Relaxed structures from a DFT study of Ag at the Σ5 (310)[001] symmetric tilt grain boundary in fcc Cu

They can include metastable forms and reference structures, such as a clean host or a free molecule. Learned potentials proposed many of the starting structures, and made any amorphous part.

A slab (Cu160), relaxed in r2SCAN with the first 24 atoms held:
160
Lattice="7.1513 5.6536 0 -7.1513 5.6536 0 0 0 35.08" pbc="T T F"
Cu -0.896 1.426 16.55
Cu -4.472 7.081 16.55
Cu -0.896 7.08 16.55
Cu 2.679 7.08 16.55
Cu -2.684 3.153 16.962
Cu 0.891 3.153 16.962
Cu -2.684 8.807 16.962
Cu 0.891 8.807 16.962
Cu 0.891 0.918 18.105
Cu -4.472 4.739 18.09
Cu -0.896 4.739 18.09
Cu 2.679 4.74 18.09
Cu -2.684 6.572 18.105
Cu 0.891 6.572 18.105
Cu 4.467 6.572 18.105
Cu -0.896 10.393 18.09
Cu -2.684 3.146 19.253
Cu 0.891 3.147 19.253
Cu -2.684 8.8 19.253
Cu 0.891 8.8 19.253
Cu -0.896 1.416 19.671
Cu -4.472 7.071 19.671
Cu -0.896 7.07 19.671
Cu 2.679 7.07 19.671
Cu -4.462 4.878 6.496
Cu -0.886 4.878 6.496
Cu 2.69 4.878 6.496
Cu -0.886 10.531 6.496
Cu 0.902 0.878 6.999
Cu -2.674 6.532 6.999
Cu 0.902 6.532 6.999
Cu 4.478 6.532 6.999
Cu -0.886 2.565 7.475
Cu 2.69 2.565 7.475
Cu -0.886 8.219 7.476
Cu 2.69 8.219 7.475
Cu -2.674 4.231 8.011
Cu 0.902 4.231 8.011
Cu 4.478 4.231 8.011
Cu 0.902 9.885 8.011
Cu -4.462 5.986 8.634
Cu -0.887 5.986 8.634
Cu 2.689 5.986 8.634
Cu 6.265 5.986 8.634
Cu 0.9 2.032 9.191
Cu -2.675 7.686 9.191
Cu 0.9 7.686 9.191
Cu 4.476 7.686 9.191
Cu -4.464 3.714 9.749
Cu -0.888 3.714 9.749
Cu 2.687 3.714 9.749
Cu -0.888 9.368 9.749
Cu -6.252 5.397 10.31
Cu -2.676 5.397 10.31
Cu 0.899 5.396 10.31
Cu 4.475 5.396 10.31
Cu -0.889 1.44 10.882
Cu -4.464 7.094 10.882
Cu -0.889 7.093 10.882
Cu 2.687 7.094 10.882
Cu -2.677 3.136 11.452
Cu 0.898 3.136 11.452
Cu -2.677 8.79 11.452
Cu 0.898 8.79 11.452
Cu -4.465 4.83 12.016
Cu -0.89 4.83 12.016
Cu 2.686 4.83 12.016
Cu -0.89 10.484 12.016
Cu 0.897 0.865 12.577
Cu -2.678 6.519 12.577
Cu 0.897 6.519 12.577
Cu 4.473 6.519 12.577
Cu -0.891 2.565 13.144
Cu 2.684 2.565 13.144
Cu -0.891 8.218 13.144
Cu 2.685 8.218 13.144
Cu -2.681 4.263 13.717
Cu 0.895 4.263 13.717
Cu 4.471 4.263 13.717
Cu 0.895 9.917 13.717
Cu -4.47 5.956 14.284
Cu -0.894 5.956 14.284
Cu 2.682 5.956 14.284
Cu 6.257 5.956 14.284
Cu 0.893 1.979 14.824
Cu -2.682 7.632 14.824
Cu 0.893 7.632 14.824
Cu 4.469 7.632 14.824
Cu -4.471 3.719 15.403
Cu -0.896 3.719 15.403
Cu 2.68 3.719 15.403
Cu -0.895 9.373 15.403
Cu -6.258 5.38 16.005
Cu -2.683 5.38 16.005
Cu 0.893 5.38 16.005
Cu 4.469 5.38 16.005
Cu -6.261 5.373 20.2
Cu -2.685 5.373 20.2
Cu 0.89 5.373 20.2
Cu 4.466 5.373 20.2
Cu -4.473 3.712 20.802
Cu -0.897 3.712 20.802
Cu 2.679 3.712 20.802
Cu -0.897 9.366 20.802
Cu 0.892 1.97 21.393
Cu -2.684 7.623 21.393
Cu 0.892 7.623 21.393
Cu 4.467 7.623 21.393
Cu -4.471 5.944 21.932
Cu -0.895 5.944 21.932
Cu 2.68 5.944 21.932
Cu 6.256 5.944 21.933
Cu -2.683 4.255 22.488
Cu 0.893 4.255 22.488
Cu 4.468 4.255 22.489
Cu 0.893 9.909 22.489
Cu -0.895 2.56 23.067
Cu 2.681 2.56 23.067
Cu -0.895 8.214 23.067
Cu 2.68 8.213 23.067
Cu 0.892 0.859 23.638
Cu -2.684 6.513 23.637
Cu 0.892 6.513 23.637
Cu 4.467 6.513 23.638
Cu -4.472 4.822 24.196
Cu -0.896 4.822 24.196
Cu 2.679 4.822 24.196
Cu -0.896 10.475 24.197
Cu -2.684 3.127 24.763
Cu 0.892 3.127 24.763
Cu -2.684 8.78 24.764
Cu 0.891 8.78 24.764
Cu -0.896 1.44 25.333
Cu -4.471 7.094 25.334
Cu -0.896 7.095 25.333
Cu 2.679 7.094 25.334
Cu -6.259 5.411 25.893
Cu -2.683 5.412 25.893
Cu 0.891 5.412 25.893
Cu 4.467 5.411 25.893
Cu -4.47 3.712 26.443
Cu -0.895 3.712 26.443
Cu 2.681 3.712 26.443
Cu -0.895 9.366 26.443
Cu 0.895 1.957 27.067
Cu -2.681 7.612 27.067
Cu 0.893 7.612 27.067
Cu 4.469 7.61 27.067
Cu -4.469 5.944 27.607
Cu -0.894 5.944 27.607
Cu 2.68 5.944 27.607
Cu 6.257 5.944 27.607
Cu -2.681 4.255 28.08
Cu 0.894 4.255 28.08
Cu 4.469 4.257 28.08
Cu 0.895 9.91 28.08
Cu -0.894 2.602 28.581
Cu 2.682 2.603 28.581
Cu -0.894 8.257 28.582
Cu 2.681 8.256 28.581
